Relaxed structures: AuSn4 with Co on 2 of 4 Au sites and Pb on 2 of 16 Sn sites

The cell and atoms relaxed within their starting symmetry. The learned potential PET-MAD chose the sites of any additives.

The crystal (AuCoPbSn7), relaxed in r2SCAN:
10
Lattice="6.4792 -0.0079 0.0051 -0.0079 6.4941 -0.0505 0.0086 -3.2927 5.7888" pbc="T T T"
Sn 1.169 2.329 1.238
Sn 2.241 5.314 1.253
Sn 4.193 1.196 1.362
Sn 5.309 4.25 1.35
Pb 1.165 0.954 4.066
Sn 2.272 -2.133 4.279
Sn 5.266 -1.129 4.264
Sn 4.281 1.981 4.299
Co 3.285 -0.062 5.711
Au 6.472 -3.268 5.784
